Relaxed surfaces of Ba3LiCu2SSe2F3 (Pmmn)

Miller indices refer to the conventional cell with roughly a = 12.6 Å, b = 4.2 Å, c = 9.2 Å. A slab's termination, or an adsorbate's site, needn't be the most stable one. Unless it was free, the lattice is the bulk crystal's, which may come from another functional.

A (201) slab (12 Ba, 8 Cu, 12 F, 4 Li, 4 S and 8 Se atoms), relaxed in r2SCAN:
48
Lattice="4.217 0 0 0 22.1623 0 0 0 26.204" pbc="T T F"
F 3.163 5.644 7.853
Se 3.163 9.799 8.208
Ba 1.054 6.988 8.641
Ba 3.163 3.16 8.825
Cu 1.054 10.205 9.259
Cu 3.163 21.577 9.42
Se 1.054 0.667 9.465
F 1.054 4.467 9.531
F 3.163 15.486 9.501
S 3.163 19.382 9.986
Ba 3.163 13.012 10.349
Ba 1.054 16.873 10.314
Li 1.054 20.368 10.56
Li 3.163 9.462 10.693
F 1.054 14.233 11.115
F 3.163 3.234 11.334
Se 3.163 7.06 11.438
S 1.054 10.555 11.519
Ba 1.054 4.556 12.243
Cu 1.054 8.276 12.205
Cu 3.163 19.253 12.318
Ba 3.163 0.781 12.389
F 3.163 13.118 12.948
Se 3.163 16.873 13.001
Se 1.054 20.508 13.203
F 1.054 2.101 13.256
Ba 1.054 14.438 13.815
Cu 1.054 18.128 13.886
Cu 3.163 6.942 13.999
Ba 3.163 10.662 13.961
S 3.163 4.663 14.685
Se 1.054 8.159 14.766
F 1.054 11.985 14.87
F 3.163 0.986 15.089
Li 1.054 5.756 15.511
Li 3.163 17.013 15.644
Ba 1.054 2.206 15.855
Ba 3.163 20.508 15.89
S 1.054 17.998 16.218
F 3.163 10.752 16.673
Se 3.163 14.551 16.739
F 1.054 21.895 16.703
Cu 1.054 15.804 16.784
Cu 3.163 5.014 16.945
Ba 1.054 12.059 17.379
Ba 3.163 8.231 17.563
Se 1.054 5.42 17.996
F 1.054 9.575 18.351

A (201) slab (12 Ba, 8 Cu, 12 F, 4 Li, 4 S and 8 Se atoms), relaxed in r2SCAN with the first 20 atoms held:
48
Lattice="4.217 0 0 0 22.1623 0 0 0 26.3402" pbc="T T F"
S 1.054 18.004 11.349
F 3.163 10.756 11.441
F 1.054 21.823 11.431
Se 3.163 14.57 11.561
Cu 3.163 4.651 12.164
Cu 1.054 15.803 12.213
Ba 3.163 8.28 12.292
Ba 1.054 12.047 12.348
Se 1.054 5.692 13.091
Se 3.163 2.317 13.249
F 1.054 9.56 13.181
F 3.163 20.611 13.16
Ba 3.163 18.124 13.992
Ba 1.054 21.891 14.048
Cu 3.163 14.368 14.127
Cu 1.054 3.358 14.176
Se 1.054 15.601 14.779
F 3.163 8.348 14.909
F 1.054 19.415 14.899
S 3.163 12.167 14.991
Se 1.054 19.648 7.653
F 3.163 13.378 8.017
Ba 3.163 10.68 8.895
Ba 1.054 14.529 8.857
Cu 1.054 18.217 9.248
Cu 3.163 6.988 9.32
Se 1.054 8.267 9.345
F 1.054 12.064 9.629
F 3.163 1.123 9.7
S 3.163 4.805 9.866
Ba 3.163 20.816 10.174
Li 1.054 5.728 10.456
Ba 1.054 2.331 10.556
Li 3.163 17.077 10.707
Li 1.054 13.094 15.633
Ba 3.163 5.678 15.784
Li 3.163 2.281 15.884
Ba 1.054 9.355 16.166
S 1.054 3.204 16.474
F 1.054 6.885 16.64
F 3.163 18.107 16.711
Cu 1.054 1.021 17.02
Se 3.163 21.904 16.996
Cu 3.163 11.954 17.092
Ba 1.054 19.491 17.445
Ba 3.163 15.642 17.483
F 1.054 16.793 18.323
Se 3.163 10.523 18.687

A (012) slab (24 Ba, 16 Cu, 24 F, 8 Li, 8 S and 16 Se atoms), relaxed in r2SCAN:
96
Lattice="12.4087 0 0 0 12.6408 0 0 0 26.7243" pbc="T T F"
F 8.748 1.04 7.914
F 8.748 5.281 7.914
F 8.795 9.481 7.919
Li 2.319 9.481 7.976
Cu 2.56 1.137 8.493
Ba 6.216 1.056 8.538
Cu 2.56 5.184 8.493
Ba 6.216 5.264 8.538
Ba 6.298 9.481 8.524
Se 0.147 1.016 8.564
Se 0.147 5.305 8.564
Se 3.64 7.359 8.702
S 0.132 9.481 8.749
Se 3.64 11.603 8.702
S 3.631 3.16 8.834
Ba 9.987 3.16 8.859
Ba 10.049 7.389 8.946
Ba 10.049 11.573 8.946
F 7.369 3.16 9.428
Cu 1.1 7.438 9.439
F 7.393 7.374 9.444
Cu 1.1 11.523 9.439
F 7.393 11.587 9.444
Li 1.153 3.16 9.472
F 5.969 1.047 11.03
Cu 12.196 1.21 10.998
Cu 12.196 5.111 10.998
F 5.969 5.274 11.03
F 5.982 9.481 11.011
Li 12.109 9.481 11.063
Ba 3.348 9.481 11.47
Se 9.742 1.021 11.64
Ba 3.36 1.067 11.583
Ba 3.36 5.253 11.583
Se 9.742 5.3 11.64
S 9.73 9.481 11.688
S 0.747 3.16 11.982
Se 0.759 7.332 12.017
Se 0.759 11.629 12.017
Ba 7.124 3.16 12.119
Ba 7.161 7.394 12.147
Ba 7.161 11.567 12.147
F 4.542 7.392 12.542
F 4.542 11.569 12.542
F 4.537 3.16 12.62
Li 10.785 3.16 12.594
Cu 10.707 7.495 12.555
Cu 10.707 11.466 12.555
F 3.083 9.481 14.104
Li 9.244 9.481 14.131
F 3.078 1.072 14.182
Cu 9.322 1.175 14.169
Cu 9.322 5.146 14.169
F 3.078 5.249 14.182
Ba 0.459 1.074 14.577
Ba 0.459 5.247 14.577
Ba 0.496 9.481 14.605
Se 6.861 1.012 14.707
Se 6.861 5.309 14.707
S 6.873 9.481 14.743
S 10.299 3.16 15.036
Se 10.287 7.341 15.085
Ba 4.26 7.388 15.141
Ba 4.26 11.573 15.141
Se 10.287 11.62 15.085
Ba 4.272 3.16 15.255
F 1.638 3.16 15.713
Li 7.92 3.16 15.661
F 1.651 7.367 15.694
Cu 7.833 7.53 15.726
Cu 7.833 11.431 15.726
F 1.651 11.594 15.694
F 0.227 1.053 17.28
Cu 6.52 1.118 17.286
Cu 6.52 5.202 17.286
F 0.227 5.267 17.28
F 0.251 9.481 17.296
Li 6.467 9.481 17.253
Ba 9.98 1.068 17.779
Ba 9.98 5.252 17.779
S 3.99 9.481 17.89
Ba 10.042 9.481 17.865
Se 3.981 1.038 18.022
S 7.489 3.16 17.975
Se 3.981 5.282 18.022
Ba 1.322 3.16 18.2
Se 7.473 7.336 18.16
Ba 1.404 7.376 18.187
Cu 5.06 7.457 18.231
Cu 5.06 11.504 18.231
Ba 1.404 11.585 18.187
Se 7.473 11.625 18.16
Li 5.301 3.16 18.749
F 11.234 3.16 18.805
F 11.281 7.36 18.811
F 11.281 11.601 18.811

A (100) slab (6 Ba, 4 Cu, 6 F, 2 Li, 2 S and 4 Se atoms), relaxed in r2SCAN:
24
Lattice="4.217 0 0 0 9.1019 0 0 0 26.3866" pbc="T T F"
F 3.163 0.588 7.775
Se 1.054 5.517 7.891
Ba 1.054 1.949 8.039
Cu 3.163 4.65 8.597
Ba 3.163 7.712 9.714
F 1.054 0.116 9.843
Li 1.054 4.509 10.233
S 3.163 3.108 10.281
F 3.163 9.04 12.013
Se 1.054 6.024 12.141
Ba 1.054 1.514 12.188
Cu 3.163 4.569 12.184
Se 3.163 3.078 14.245
Cu 1.054 4.533 14.203
Ba 3.163 7.588 14.198
F 1.054 0.062 14.373
S 1.054 5.994 16.106
Li 3.163 4.593 16.154
F 3.163 8.985 16.544
Ba 1.054 1.39 16.672
Cu 1.054 4.452 17.79
Ba 3.163 7.152 18.347
Se 3.163 3.585 18.496
F 1.054 8.514 18.612

A (301) slab (18 Ba, 12 Cu, 18 F, 6 Li, 6 S and 12 Se atoms), relaxed in r2SCAN:
72
Lattice="4.217 0 0 0 30.0898 0 0 0 26.5341" pbc="T T F"
Se 3.163 2.802 8.087
Se 3.163 22.752 8.13
S 3.163 12.399 8.152
F 3.163 8.514 8.356
F 3.163 28.743 8.407
F 3.163 18.716 8.51
Li 1.054 13.254 8.573
Ba 1.054 0.076 8.949
Ba 1.054 9.982 8.887
Cu 1.054 3.35 9.069
Ba 1.054 20.148 9.07
Cu 1.054 23.321 9.135
Ba 3.163 6.199 9.6
Ba 3.163 26.4 9.709
Ba 3.163 16.431 9.803
F 1.054 7.584 10.135
F 1.054 27.808 10.206
F 1.054 17.817 10.328
Cu 3.163 12.686 10.417
Li 3.163 2.863 10.605
Cu 3.163 22.674 10.575
Se 1.054 14.161 10.996
S 1.054 4.089 11.234
Se 1.054 24.314 11.281
Se 3.163 0.637 11.709
Se 3.163 10.598 11.659
S 3.163 20.762 11.859
F 3.163 6.808 12.119
Cu 1.054 11.921 12.247
F 3.163 26.986 12.221
Cu 1.054 1.965 12.298
F 3.163 16.976 12.277
Li 1.054 21.991 12.378
Ba 1.054 8.214 12.757
Ba 1.054 28.406 12.88
Ba 1.054 18.431 12.972
Ba 3.163 14.608 13.563
Ba 3.163 4.633 13.654
Ba 3.163 24.825 13.777
Cu 3.163 0.984 14.236
Li 3.163 11.048 14.156
F 1.054 6.053 14.313
F 1.054 16.063 14.257
Cu 3.163 21.118 14.287
F 1.054 26.231 14.415
S 1.054 12.277 14.675
Se 1.054 2.313 14.825
Se 1.054 22.441 14.875
Se 3.163 8.725 15.253
S 3.163 28.95 15.3
Se 3.163 18.878 15.538
Li 1.054 0.086 15.929
Cu 1.054 10.365 15.959
Cu 1.054 20.353 16.117
F 3.163 15.223 16.206
F 3.163 5.231 16.328
F 3.163 25.455 16.399
Ba 1.054 16.608 16.731
Ba 1.054 6.639 16.826
Ba 1.054 26.84 16.934
Cu 3.163 9.718 17.399
Ba 3.163 12.891 17.464
Cu 3.163 29.689 17.465
Ba 3.163 2.874 17.585
Ba 3.163 23.057 17.647
F 1.054 14.323 18.024
Li 3.163 19.785 17.961
F 1.054 4.296 18.127
F 1.054 24.525 18.178
Se 1.054 0.148 18.447
Se 1.054 10.287 18.404
S 1.054 20.64 18.382
